Relaxed point defects in Ta5Si3N (P63/mcm)

Each is one defect in a periodic cell, named by the atoms that it adds and removes. Nearby atoms may have rearranged, and its site needn't be the most stable one. Unless it was free, the lattice is the bulk crystal's, which may come from another functional.

Cu in place of one Ta atom (CuN12Si36Ta59), relaxed in r2SCAN:
108
Lattice="0 0 10.7518 11.1561 6.441 0 -11.1561 6.441 0" pbc="T T T"
Ta -3.689 2.164 0
Ta 3.689 2.164 0
Cu 0 4.294 0
Ta 7.437 4.294 0.011
N -3.725 6.445 0
N 3.725 6.445 0
Ta 0 8.554 0
N 0 12.874 0
Si 1.475 2.645 1.294
Si -2.166 3.841 1.294
Ta -4.586 4.926 1.332
Ta -9.41 6.447 1.332
Si -6.732 6.444 1.333
Si 0.69 6.396 1.294
Ta 5.467 6.441 1.348
Ta 2.84 7.95 1.332
Ta -4.593 7.955 1.348
Si 5.228 9.049 1.333
Si 1.504 10.271 1.333
Ta -0.874 11.368 1.348
Ta -0.875 1.517 1.354
Si 5.219 3.827 1.351
Ta 2.842 4.925 1.354
Ta -1.967 6.44 1.354
Si 8.142 6.448 1.351
Si -2.206 9.047 1.351
Ta 0 4.294 2.645
Ta -3.721 2.162 2.687
Ta -7.437 4.294 2.679
Ta 7.437 4.294 2.694
N -11.136 6.447 2.688
N -3.724 6.421 2.688
N 3.704 6.455 2.688
Ta -7.449 8.578 2.687
Ta 0.014 8.583 2.687
Ta 0.882 1.514 4.045
Si -1.503 2.615 4.03
Si -5.228 3.831 4.037
Si 2.205 3.832 4.03
Ta -2.849 4.92 4.045
Ta 4.591 4.925 4.02
Si -8.141 6.439 4.037
Ta -5.468 6.438 4.032
Si -0.703 6.435 4.03
Ta 1.966 6.448 4.045
Si 6.733 6.445 4.03
Ta 9.407 6.443 4.02
Ta -2.842 7.955 4.02
Ta 4.591 7.957 4.032
Si -5.229 9.049 4.03
Si 2.213 9.053 4.037
Si -1.504 10.27 4.03
Ta 0.877 11.368 4.032
Ta -3.719 2.147 5.376
Ta 3.719 2.147 5.376
Ta -7.437 4.294 5.372
Ta 0 4.294 5.376
Ta 7.437 4.294 5.38
N -3.721 6.442 5.376
N 3.721 6.442 5.376
Ta 0 8.589 5.376
N 0 12.879 5.376
Ta -0.882 1.514 6.707
Si 1.503 2.615 6.722
Si -2.205 3.832 6.722
Si 5.228 3.831 6.715
Ta -4.591 4.925 6.731
Ta 2.849 4.92 6.707
Ta -9.407 6.443 6.731
Si -6.733 6.445 6.721
Ta -1.966 6.448 6.707
Si 0.703 6.435 6.722
Ta 5.468 6.438 6.72
Si 8.141 6.439 6.715
Ta -4.591 7.957 6.72
Ta 2.842 7.955 6.731
Si 5.229 9.049 6.721
Si -2.213 9.053 6.715
Si 1.504 10.27 6.721
Ta -0.877 11.368 6.72
Ta 3.721 2.162 8.065
Ta -7.437 4.294 8.057
Ta 0 4.294 8.107
Ta 7.437 4.294 8.073
N 3.724 6.421 8.064
N 11.136 6.447 8.064
N -3.704 6.455 8.064
Ta -0.014 8.583 8.065
Ta 7.449 8.578 8.065
Ta 0.875 1.517 9.398
Si -5.219 3.827 9.4
Ta -2.842 4.925 9.398
Ta 4.586 4.926 9.42
Si -8.142 6.448 9.4
Ta -5.467 6.441 9.404
Ta 1.967 6.44 9.398
Si 6.732 6.444 9.419
Ta 9.41 6.447 9.42
Ta -2.84 7.95 9.42
Ta 4.593 7.955 9.404
Si -5.228 9.049 9.419
Si 2.206 9.047 9.4
Si -1.504 10.271 9.419
Ta 0.874 11.368 9.404
Si -1.475 2.645 9.458
Si 2.166 3.841 9.458
Si -0.69 6.396 9.458
Ta -7.437 4.294 10.741

Cu in place of one Si atom (CuN12Si35Ta60), relaxed in r2SCAN:
108
Lattice="0 0 10.7518 11.1561 6.441 0 -11.1561 6.441 0" pbc="T T T"
Ta -3.714 2.145 0.002
Ta 3.721 2.158 0.006
Ta 0.001 4.294 0
Ta 7.442 4.296 0.002
N -3.729 6.441 0.001
N 3.718 6.441 -0.001
Ta 0.001 8.588 0
Ta 3.721 10.724 0.006
Ta -0.869 1.514 1.344
Si 1.512 2.605 1.344
Si -2.206 3.83 1.344
Si 5.228 3.837 1.344
Ta -4.583 4.896 1.344
Ta 2.845 4.925 1.344
Ta -9.412 6.441 1.344
Cu -6.725 6.441 1.344
Ta -1.977 6.441 1.344
Si 0.701 6.441 1.344
Ta 5.472 6.441 1.344
Si 8.147 6.441 1.344
Ta -4.583 7.986 1.344
Ta 2.845 7.957 1.344
Si 5.228 9.045 1.344
Si -2.206 9.052 1.344
Si 1.512 10.277 1.344
Ta -0.869 11.368 1.344
N -0.001 0 2.692
Ta -3.714 2.145 2.686
Ta 3.721 2.158 2.682
Ta 0.001 4.294 2.688
Ta 7.442 4.296 2.686
N -3.729 6.441 2.687
N 3.718 6.441 2.689
Ta 0.001 8.588 2.688
Ta 3.721 10.724 2.682
Ta 0.872 1.518 4.04
Si -1.508 2.611 4.031
Si -5.227 3.833 4.018
Si 2.213 3.83 4.03
Ta -2.84 4.931 4.029
Ta 4.594 4.928 4.031
Si -8.137 6.441 3.97
Ta -5.475 6.441 4.014
Si -0.704 6.441 4.031
Ta 1.966 6.441 4.033
Si 6.734 6.441 4.037
Ta 9.411 6.441 4.039
Ta -2.84 7.951 4.029
Ta 4.594 7.954 4.031
Si -5.227 9.049 4.018
Si 2.213 9.052 4.03
Si -1.508 10.271 4.031
Ta 0.872 11.363 4.04
Ta 3.714 2.144 5.372
Ta -3.724 2.15 5.374
Ta -7.442 4.297 5.372
Ta 0.001 4.293 5.375
Ta 7.432 4.291 5.374
N -11.152 6.441 5.38
N -3.72 6.441 5.375
N 3.719 6.441 5.376
Ta 0.001 8.588 5.375
Ta -0.881 1.515 6.72
Si 1.506 2.609 6.72
Si -2.212 3.831 6.72
Si 5.221 3.827 6.72
Ta -4.595 4.93 6.72
Ta 2.843 4.925 6.72
Ta -9.405 6.441 6.72
Si -6.737 6.441 6.72
Ta -1.973 6.441 6.72
Si 0.701 6.441 6.72
Ta 5.467 6.441 6.72
Si 8.138 6.441 6.72
Ta -4.595 7.952 6.72
Ta 2.843 7.957 6.72
Si -2.212 9.051 6.72
Si 5.221 9.055 6.72
Si 1.506 10.273 6.72
Ta -0.881 11.367 6.72
Ta 3.714 2.144 8.067
Ta -3.724 2.15 8.066
Ta -7.442 4.297 8.067
Ta 0.001 4.293 8.064
Ta 7.432 4.291 8.066
N -11.152 6.441 8.06
N -3.72 6.441 8.065
N 3.719 6.441 8.063
Ta 0.001 8.588 8.064
Ta 0.872 1.518 9.399
Si -1.508 2.611 9.408
Si -5.227 3.833 9.422
Si 2.213 3.83 9.409
Ta -2.84 4.931 9.411
Ta 4.594 4.928 9.408
Ta -5.475 6.441 9.426
Si -0.704 6.441 9.409
Ta 1.966 6.441 9.406
Si 6.734 6.441 9.403
Ta 9.411 6.441 9.401
Ta -2.84 7.951 9.411
Ta 4.594 7.954 9.408
Si -5.227 9.049 9.422
Si 2.213 9.052 9.409
Si -1.508 10.271 9.408
Ta 0.872 11.363 9.399
Si -8.137 6.441 9.47
N -0.001 0 10.747

Cu in place of one N atom (CuN11Si36Ta60), relaxed in r2SCAN:
108
Lattice="0 0 10.7518 11.1561 6.441 0 -11.1561 6.441 0" pbc="T T T"
Cu 0 0 0
Ta -3.741 2.16 0
Ta 3.741 2.16 0
Ta -7.415 4.281 0
Ta 0 4.319 0
Ta 7.415 4.281 0
N 3.719 6.441 0.014
Ta 0 8.563 0
Si 1.493 2.586 1.245
Si 8.17 6.441 1.245
Si 1.493 10.296 1.245
Si -2.231 3.864 1.335
Ta -4.593 4.926 1.342
Si -6.694 6.441 1.335
Ta -1.97 6.441 1.342
Ta -4.593 7.956 1.342
Si -2.231 9.017 1.335
Si 5.224 3.834 1.358
Ta 2.842 4.922 1.357
Si 0.709 6.441 1.358
Ta 5.473 6.441 1.357
Ta 2.842 7.96 1.357
Si 5.224 9.048 1.358
Ta -0.941 1.63 1.559
Ta -9.274 6.441 1.559
Ta -0.941 11.252 1.559
Ta 3.71 2.151 2.682
Ta 0.007 4.289 2.682
Ta 7.438 4.303 2.682
N -3.719 6.441 2.684
N 3.719 6.441 2.695
Ta 0.007 8.593 2.682
Ta 7.438 8.579 2.682
Ta 3.71 10.731 2.682
N 0 0 2.758
Si -5.225 3.833 4.02
Si 2.212 3.831 4.017
Ta -2.847 4.931 4.037
Ta 4.595 4.923 4.039
Ta -5.462 6.441 4.037
Si -0.707 6.441 4.02
Ta 1.966 6.441 4.039
Si 6.732 6.441 4.017
Ta -2.847 7.951 4.037
Ta 4.595 7.958 4.039
Si -5.225 9.049 4.02
Si 2.212 9.051 4.017
Ta 0.882 1.528 4.068
Si -1.52 2.633 4.064
Si -8.116 6.441 4.064
Ta 9.391 6.441 4.068
Si -1.52 10.249 4.064
Ta 0.882 11.354 4.068
N 0 0 5.376
Ta -3.734 2.156 5.376
Ta 3.734 2.156 5.376
Ta -7.422 4.285 5.376
Ta 0 4.312 5.376
Ta 7.422 4.285 5.376
N -3.719 6.441 5.378
N 3.719 6.441 5.374
Ta 0 8.57 5.376
Ta -0.882 1.528 6.684
Si 1.52 2.633 6.687
Si -2.212 3.831 6.735
Si 5.225 3.833 6.732
Ta -4.595 4.923 6.713
Ta 2.847 4.931 6.714
Ta -9.391 6.441 6.684
Si -6.732 6.441 6.735
Ta -1.966 6.441 6.713
Si 0.707 6.441 6.732
Ta 5.462 6.441 6.714
Si 8.116 6.441 6.687
Ta -4.595 7.958 6.713
Ta 2.847 7.951 6.714
Si 5.225 9.049 6.732
Si -2.212 9.051 6.735
Si 1.52 10.249 6.687
Ta -0.882 11.354 6.684
N 0 0 7.993
Ta -3.71 2.151 8.07
Ta -7.438 4.303 8.07
Ta -0.007 4.289 8.07
N -3.719 6.441 8.057
N 3.719 6.441 8.068
Ta -7.438 8.579 8.07
Ta -0.007 8.593 8.07
Ta -3.71 10.731 8.07
Ta 0.941 1.63 9.193
Ta 9.274 6.441 9.193
Ta 0.941 11.252 9.193
Si -5.224 3.834 9.394
Si 2.231 3.864 9.417
Ta -2.842 4.922 9.395
Ta 4.593 4.926 9.41
Ta -5.473 6.441 9.395
Si -0.709 6.441 9.394
Ta 1.97 6.441 9.41
Si 6.694 6.441 9.417
Ta -2.842 7.96 9.395
Ta 4.593 7.956 9.41
Si -5.224 9.048 9.394
Si 2.231 9.017 9.417
Si -1.493 2.586 9.507
Si -8.17 6.441 9.507
Si -1.493 10.296 9.507
N -3.719 6.441 10.738

Os in place of one Ta atom (N12OsSi36Ta59), relaxed in r2SCAN:
108
Lattice="0 0 10.7518 11.1561 6.441 0 -11.1561 6.441 0" pbc="T T T"
Ta -3.71 2.152 0
Ta 3.71 2.152 0
Os 0 4.294 0
Ta 7.437 4.294 0.009
N -3.745 6.456 0
N 3.745 6.456 0
Ta 0 8.578 0
N 0 12.851 0
Si 1.481 2.641 1.274
Si -2.172 3.838 1.274
Ta -4.58 4.923 1.332
Si -6.734 6.441 1.347
Si 0.691 6.403 1.274
Ta 5.472 6.443 1.348
Ta -9.41 6.454 1.332
Ta 2.834 7.946 1.332
Ta -4.597 7.958 1.348
Si 5.227 9.052 1.347
Si 1.507 10.271 1.347
Ta -0.875 11.362 1.348
Ta -0.871 1.509 1.354
Si 5.22 3.833 1.353
Ta 2.847 4.932 1.354
Ta -1.976 6.441 1.354
Si 8.146 6.445 1.353
Si -2.211 9.046 1.353
N 0.012 0.014 2.684
Ta 3.703 2.149 2.686
Ta -3.709 2.159 2.686
Ta -7.437 4.294 2.683
Ta 0 4.294 2.696
Ta 7.437 4.294 2.694
N -3.712 6.424 2.684
N 3.7 6.444 2.684
Ta 0.006 8.573 2.686
Ta 0.884 1.514 4.045
Si -1.501 2.61 4.043
Si -5.227 3.83 4.031
Si 2.209 3.836 4.043
Ta -2.849 4.919 4.045
Ta 4.592 4.925 4.022
Si -8.141 6.44 4.031
Ta -5.467 6.439 4.026
Si -0.708 6.436 4.043
Ta 1.966 6.449 4.045
Si 6.734 6.446 4.028
Ta 9.406 6.443 4.022
Ta -2.842 7.956 4.022
Ta 4.592 7.956 4.026
Si -5.231 9.05 4.028
Si 2.212 9.053 4.031
Si -1.503 10.268 4.028
Ta 0.876 11.368 4.026
Ta -7.437 4.294 5.374
Ta 0 4.294 5.376
Ta 7.437 4.294 5.377
N -3.721 6.443 5.376
N 3.721 6.443 5.376
Ta -7.436 8.587 5.376
Ta 0 8.589 5.376
Ta 7.436 8.587 5.376
N 0 12.879 5.376
Ta -0.884 1.514 6.707
Si 1.501 2.61 6.709
Si -2.209 3.836 6.709
Si 5.227 3.83 6.721
Ta -4.592 4.925 6.73
Ta 2.849 4.919 6.707
Ta -9.406 6.443 6.73
Si -6.734 6.446 6.724
Ta -1.966 6.449 6.707
Si 0.708 6.436 6.709
Ta 5.467 6.439 6.726
Si 8.141 6.44 6.721
Ta -4.592 7.956 6.726
Ta 2.842 7.956 6.73
Si 5.231 9.05 6.724
Si -2.212 9.053 6.721
Si 1.503 10.268 6.724
Ta -0.876 11.368 6.726
N -0.012 0.014 8.068
Ta -3.703 2.149 8.065
Ta 3.709 2.159 8.065
Ta -7.437 4.294 8.057
Ta 0 4.294 8.056
Ta 7.437 4.294 8.068
N -3.7 6.444 8.068
N 3.712 6.424 8.068
Ta -0.006 8.573 8.065
Ta 0.871 1.509 9.398
Si -5.22 3.833 9.399
Ta -2.847 4.932 9.398
Ta 4.58 4.923 9.42
Si -8.146 6.445 9.399
Ta -5.472 6.443 9.404
Ta 1.976 6.441 9.398
Si 6.734 6.441 9.405
Ta 9.41 6.454 9.42
Ta -2.834 7.946 9.42
Ta 4.597 7.958 9.404
Si 2.211 9.046 9.399
Si -5.227 9.052 9.405
Si -1.507 10.271 9.405
Ta 0.875 11.362 9.404
Si -1.481 2.641 9.478
Si 2.172 3.838 9.478
Si -0.691 6.403 9.478
Ta -7.437 4.294 10.743

Os in place of one Si atom (N12OsSi35Ta60), relaxed in r2SCAN:
108
Lattice="0 0 10.7518 11.1561 6.441 0 -11.1561 6.441 0" pbc="T T T"
Ta -3.71 2.143 -0.001
Ta 3.705 2.205 0.004
Ta 0.001 4.293 0
Ta 7.446 4.298 -0.001
Ta 0.001 8.589 0
Ta 3.705 10.677 0.004
Ta -0.882 1.513 1.344
Si 1.498 2.61 1.344
Si -2.202 3.828 1.344
Si 5.232 3.85 1.344
Ta -4.552 4.895 1.344
Ta 2.843 4.942 1.344
Ta -9.446 6.441 1.344
Os -6.777 6.441 1.344
Ta -1.951 6.441 1.344
Si 0.706 6.441 1.344
Ta 5.479 6.441 1.344
Si 8.141 6.441 1.344
Ta 2.843 7.94 1.344
Ta -4.552 7.987 1.344
Si 5.232 9.032 1.344
Si -2.202 9.054 1.344
Si 1.498 10.272 1.344
Ta -0.882 11.369 1.344
Ta -3.71 2.143 2.689
Ta 3.705 2.205 2.684
Ta 0.001 4.293 2.688
Ta 7.446 4.298 2.689
N -3.688 6.441 2.693
N 3.719 6.441 2.696
N 11.123 6.441 2.697
Ta 0.001 8.589 2.688
Ta 3.705 10.677 2.684
Si -8.12 6.441 3.878
Ta 0.879 1.514 4.042
Si -1.506 2.608 4.036
Si -5.229 3.827 4.032
Ta -2.832 4.931 4.032
Ta 4.594 4.937 4.038
Ta -5.48 6.441 3.996
Si -0.698 6.441 4.031
Ta 1.96 6.441 4.044
Si 6.734 6.441 4.041
Ta 9.411 6.441 4.044
Ta 4.594 7.945 4.038
Ta -2.832 7.951 4.032
Si -5.229 9.055 4.032
Si -1.506 10.273 4.036
Ta 0.879 11.368 4.042
Si 2.208 3.839 4.053
Si 2.208 9.043 4.053
Ta -3.726 2.15 5.373
Ta -7.446 4.31 5.368
Ta -0.002 4.293 5.376
Ta 7.431 4.291 5.373
N -11.146 6.441 5.383
N -3.707 6.441 5.375
N 3.717 6.441 5.382
Ta -7.446 8.572 5.368
Ta -0.002 8.589 5.376
Ta -0.879 1.514 6.72
Si 1.508 2.61 6.72
Si -2.213 3.829 6.72
Si 5.215 3.821 6.72
Ta -4.594 4.931 6.72
Ta 2.845 4.921 6.72
Ta -9.404 6.441 6.72
Si -6.736 6.441 6.72
Ta -1.974 6.441 6.72
Si 0.697 6.441 6.72
Ta 5.472 6.441 6.72
Si 8.137 6.441 6.72
Ta -4.594 7.951 6.72
Ta 2.845 7.96 6.72
Si -2.213 9.053 6.72
Si 5.215 9.061 6.72
Si 1.508 10.272 6.72
Ta -0.879 11.368 6.72
Ta -3.726 2.15 8.066
Ta -7.446 4.31 8.072
Ta -0.002 4.293 8.064
Ta 7.431 4.291 8.066
N -11.146 6.441 8.057
N -3.707 6.441 8.064
N 3.717 6.441 8.058
Ta -7.446 8.572 8.072
Ta -0.002 8.589 8.064
Ta 0.879 1.514 9.397
Si -1.506 2.608 9.404
Si -5.229 3.827 9.408
Si 2.208 3.839 9.387
Ta -2.832 4.931 9.407
Ta 4.594 4.937 9.402
Ta -5.48 6.441 9.444
Si -0.698 6.441 9.409
Ta 1.96 6.441 9.396
Si 6.734 6.441 9.399
Ta 9.411 6.441 9.396
Ta 4.594 7.945 9.402
Ta -2.832 7.951 9.407
Si 2.208 9.043 9.387
Si -5.229 9.055 9.408
Si -1.506 10.273 9.404
Ta 0.879 11.368 9.397
Si -8.12 6.441 9.562
N -3.688 6.441 10.746
N 3.719 6.441 10.743
N 11.123 6.441 10.743

Os in place of one N atom (N11OsSi36Ta60), relaxed in r2SCAN:
108
Lattice="0 0 10.7518 11.1561 6.441 0 -11.1561 6.441 0" pbc="T T T"
Os 0 0 0
Ta -3.732 2.155 0
Ta 3.732 2.155 0
Ta -7.424 4.286 0
Ta 0 4.31 0
Ta 7.424 4.286 0
N 3.719 6.441 0.01
Ta 0 8.572 0
Si 1.502 2.601 1.274
Si 5.226 3.83 1.342
Si -2.236 3.872 1.33
Ta -4.592 4.929 1.348
Si -6.685 6.441 1.33
Ta -1.973 6.441 1.348
Si 0.704 6.441 1.342
Si 8.152 6.441 1.274
Ta -4.592 7.953 1.348
Si -2.236 9.01 1.33
Si 5.226 9.052 1.342
Si 1.502 10.281 1.274
Ta 2.842 4.923 1.353
Ta 5.471 6.441 1.353
Ta 2.842 7.959 1.353
Ta -0.951 1.647 1.63
Ta -9.254 6.441 1.63
Ta -0.951 11.235 1.63
Ta 3.717 2.15 2.686
Ta 0.004 4.294 2.686
Ta 7.435 4.297 2.686
N -3.719 6.441 2.688
N 3.719 6.441 2.69
Ta 0.004 8.588 2.686
Ta 7.435 8.585 2.686
Ta 3.717 10.731 2.686
N 0 0 2.825
Si -5.222 3.838 4.017
Si 2.214 3.834 4.01
Ta -2.851 4.938 4.047
Ta 4.595 4.923 4.029
Ta -5.455 6.441 4.047
Si -0.713 6.441 4.017
Ta 1.966 6.441 4.029
Si 6.728 6.441 4.01
Ta -2.851 7.944 4.047
Ta 4.595 7.959 4.029
Si -5.222 9.044 4.017
Si 2.214 9.047 4.01
Ta 0.887 1.536 4.069
Si -1.53 2.65 4.097
Si -8.096 6.441 4.097
Ta 9.383 6.441 4.069
Si -1.53 10.232 4.097
Ta 0.887 11.346 4.069
N 0 0 5.376
Ta -3.745 2.162 5.376
Ta 3.745 2.162 5.376
Ta -7.411 4.279 5.376
Ta 0 4.324 5.376
Ta 7.411 4.279 5.376
N -3.719 6.441 5.385
N 3.719 6.441 5.367
Ta 0 8.558 5.376
Ta -0.887 1.536 6.683
Si 1.53 2.65 6.654
Si -2.214 3.834 6.742
Si 5.222 3.838 6.734
Ta -4.595 4.923 6.723
Ta 2.851 4.938 6.705
Ta -9.383 6.441 6.683
Si -6.728 6.441 6.742
Ta -1.966 6.441 6.723
Si 0.713 6.441 6.734
Ta 5.455 6.441 6.705
Si 8.096 6.441 6.654
Ta 2.851 7.944 6.705
Ta -4.595 7.959 6.723
Si -2.214 9.047 6.742
Si 5.222 9.044 6.734
Si 1.53 10.232 6.654
Ta -0.887 11.346 6.683
N 0 0 7.927
Ta -3.717 2.15 8.065
Ta -7.435 4.297 8.065
Ta -0.004 4.294 8.065
N -3.719 6.441 8.061
N 3.719 6.441 8.064
Ta -7.435 8.585 8.065
Ta -0.004 8.588 8.065
Ta -3.717 10.731 8.065
Ta 0.951 1.647 9.122
Ta 9.254 6.441 9.122
Ta 0.951 11.235 9.122
Si -5.226 3.83 9.41
Si 2.236 3.872 9.421
Ta -2.842 4.923 9.398
Ta 4.592 4.929 9.404
Ta -5.471 6.441 9.398
Si -0.704 6.441 9.41
Ta 1.973 6.441 9.404
Si 6.685 6.441 9.421
Ta -2.842 7.959 9.398
Ta 4.592 7.953 9.404
Si 2.236 9.01 9.421
Si -5.226 9.052 9.41
Si -1.502 2.601 9.478
Si -8.152 6.441 9.478
Si -1.502 10.281 9.478
N -3.719 6.441 10.741

Zn in place of one Ta atom (N12Si36Ta59Zn), relaxed in r2SCAN:
108
Lattice="0 0 10.7518 11.1561 6.441 0 -11.1561 6.441 0" pbc="T T T"
Ta -3.683 2.168 0
Ta 3.683 2.168 0
Zn 0 4.294 0
Ta 7.437 4.294 0.012
N -3.721 6.442 0
N 3.721 6.442 0
Ta 0 8.547 0
N 0 12.879 0
Si 1.496 2.62 1.345
Si -2.197 3.835 1.345
Si 5.22 3.828 1.347
Ta -4.595 4.93 1.334
Ta -9.41 6.437 1.334
Si -6.734 6.445 1.326
Si 0.701 6.426 1.345
Ta 5.468 6.441 1.347
Si 8.142 6.447 1.347
Ta -4.594 7.956 1.347
Ta 2.849 7.955 1.334
Si -2.207 9.048 1.347
Si 5.23 9.05 1.326
Si 1.504 10.269 1.326
Ta -0.874 11.367 1.347
Ta -0.874 1.516 1.352
Ta 2.843 4.926 1.352
Ta -1.969 6.44 1.352
Ta 0 4.294 2.63
Ta -7.437 4.294 2.678
Ta 7.437 4.294 2.696
N -11.141 6.439 2.688
N -3.728 6.429 2.688
N 3.713 6.455 2.688
Ta -7.436 8.576 2.69
Ta 0.01 8.595 2.69
Ta 7.426 8.593 2.69
Ta 0.882 1.515 4.039
Si -1.503 2.618 4.021
Si -5.228 3.83 4.038
Si 2.203 3.831 4.021
Ta -2.848 4.92 4.039
Ta 4.59 4.923 4.022
Si -8.14 6.439 4.038
Ta -5.467 6.437 4.036
Si -0.7 6.434 4.021
Ta 1.966 6.447 4.039
Si 6.731 6.442 4.039
Ta 9.406 6.446 4.022
Ta -2.84 7.954 4.022
Ta 4.59 7.956 4.036
Si -5.226 9.049 4.039
Si 2.212 9.054 4.038
Si -1.505 10.273 4.039
Ta 0.877 11.37 4.036
N 0 0.003 5.376
Ta -3.716 2.149 5.376
Ta 3.716 2.149 5.376
Ta -7.437 4.294 5.369
Ta 0 4.294 5.376
Ta 7.437 4.294 5.383
N -3.716 6.44 5.376
N 3.716 6.44 5.376
Ta 0 8.584 5.376
Ta -0.882 1.515 6.713
Si 1.503 2.618 6.73
Si -2.203 3.831 6.73
Si 5.228 3.83 6.714
Ta -4.59 4.923 6.73
Ta 2.848 4.92 6.713
Ta -9.406 6.446 6.73
Si -6.731 6.442 6.713
Ta -1.966 6.447 6.713
Si 0.7 6.434 6.73
Ta 5.467 6.437 6.716
Si 8.14 6.439 6.714
Ta -4.59 7.956 6.716
Ta 2.84 7.954 6.73
Si 5.226 9.049 6.713
Si -2.212 9.054 6.714
Si 1.505 10.273 6.713
Ta -0.877 11.37 6.716
Ta -7.437 4.294 8.056
Ta 0 4.294 8.122
Ta 7.437 4.294 8.074
N 3.728 6.429 8.063
N 11.141 6.439 8.063
N -3.713 6.455 8.063
Ta -7.426 8.593 8.061
Ta -0.01 8.595 8.061
Ta 7.436 8.576 8.061
Ta 0.874 1.516 9.4
Si -1.496 2.62 9.407
Si -5.22 3.828 9.404
Si 2.197 3.835 9.407
Ta -2.843 4.926 9.4
Ta 4.595 4.93 9.417
Si -8.142 6.447 9.404
Ta -5.468 6.441 9.405
Si -0.701 6.426 9.407
Ta 1.969 6.44 9.4
Si 6.734 6.445 9.425
Ta 9.41 6.437 9.417
Ta -2.849 7.955 9.417
Ta 4.594 7.956 9.405
Si 2.207 9.048 9.404
Si -5.23 9.05 9.425
Si -1.504 10.269 9.425
Ta 0.874 11.367 9.405
Ta -7.437 4.294 10.739

Zn in place of one Si atom (N12Si35Ta60Zn), relaxed in r2SCAN:
108
Lattice="0 0 10.7518 11.1561 6.441 0 -11.1561 6.441 0" pbc="T T T"
Ta -3.713 2.145 0.001
Ta 3.716 2.171 -0.001
Ta 0.002 4.295 -0.001
N -3.722 6.441 0.001
Ta 0.002 8.587 -0.001
Ta -3.713 10.737 0.001
Ta 3.716 10.711 -0.001
Ta -0.875 1.516 1.344
Si 1.508 2.606 1.344
Si -2.203 3.83 1.344
Si 5.23 3.837 1.344
Ta -4.568 4.894 1.344
Ta 2.844 4.927 1.344
Ta -9.432 6.441 1.344
Zn -6.737 6.441 1.344
Ta -1.972 6.441 1.344
Si 0.703 6.441 1.344
Ta 5.472 6.441 1.344
Si 8.143 6.441 1.344
Ta -4.568 7.988 1.344
Ta 2.844 7.955 1.344
Si 5.23 9.045 1.344
Si -2.203 9.052 1.344
Si 1.508 10.276 1.344
Ta -0.875 11.366 1.344
Ta -3.713 2.145 2.687
Ta 3.716 2.171 2.689
Ta 0.002 4.295 2.689
N -3.722 6.441 2.686
N 3.718 6.441 2.689
N 11.149 6.441 2.692
Ta 0.002 8.587 2.689
Ta -3.713 10.737 2.687
Ta 3.716 10.711 2.689
Ta 0.873 1.519 4.038
Si -1.508 2.611 4.032
Si -5.226 3.833 4.02
Si 2.21 3.833 4.037
Ta -2.84 4.93 4.031
Ta 4.594 4.928 4.032
Si -8.136 6.441 3.982
Ta -5.468 6.441 4.03
Si -0.703 6.441 4.033
Ta 1.967 6.441 4.036
Si 6.734 6.441 4.034
Ta 9.409 6.441 4.038
Ta -2.84 7.952 4.031
Ta 4.594 7.954 4.032
Si -5.226 9.049 4.02
Si 2.21 9.049 4.037
Si -1.508 10.271 4.032
Ta 0.873 11.363 4.038
Ta -3.723 2.149 5.374
Ta 3.715 2.144 5.376
Ta -7.441 4.297 5.376
Ta 0 4.294 5.376
Ta 7.433 4.292 5.374
N -11.151 6.441 5.379
N -3.719 6.441 5.376
N 3.72 6.441 5.377
Ta 0 8.588 5.376
Ta -0.879 1.515 6.72
Si 1.505 2.609 6.72
Si -2.213 3.831 6.72
Si 5.222 3.828 6.72
Ta -4.595 4.927 6.72
Ta 2.843 4.925 6.72
Ta -9.406 6.441 6.72
Si -6.736 6.441 6.72
Ta -1.972 6.441 6.72
Si 0.702 6.441 6.72
Ta 5.467 6.441 6.72
Si 8.139 6.441 6.72
Ta -4.595 7.955 6.72
Ta 2.843 7.957 6.72
Si -2.213 9.051 6.72
Si 5.222 9.054 6.72
Si 1.505 10.273 6.72
Ta -0.879 11.367 6.72
Ta -3.723 2.149 8.065
Ta 3.715 2.144 8.064
Ta -7.441 4.297 8.064
Ta 0 4.294 8.063
Ta 7.433 4.292 8.065
N -11.151 6.441 8.061
N -3.719 6.441 8.064
N 3.72 6.441 8.062
Ta 0 8.588 8.063
Ta 0.873 1.519 9.402
Si -1.508 2.611 9.407
Si -5.226 3.833 9.42
Si 2.21 3.833 9.403
Ta -2.84 4.93 9.409
Ta 4.594 4.928 9.407
Ta -5.468 6.441 9.409
Si -0.703 6.441 9.407
Ta 1.967 6.441 9.404
Si 6.734 6.441 9.406
Ta 9.409 6.441 9.402
Ta -2.84 7.952 9.409
Ta 4.594 7.954 9.407
Si -5.226 9.049 9.42
Si 2.21 9.049 9.403
Si -1.508 10.271 9.407
Ta 0.873 11.363 9.402
Si -8.136 6.441 9.458
N 11.149 6.441 10.747
N 3.718 6.441 10.751
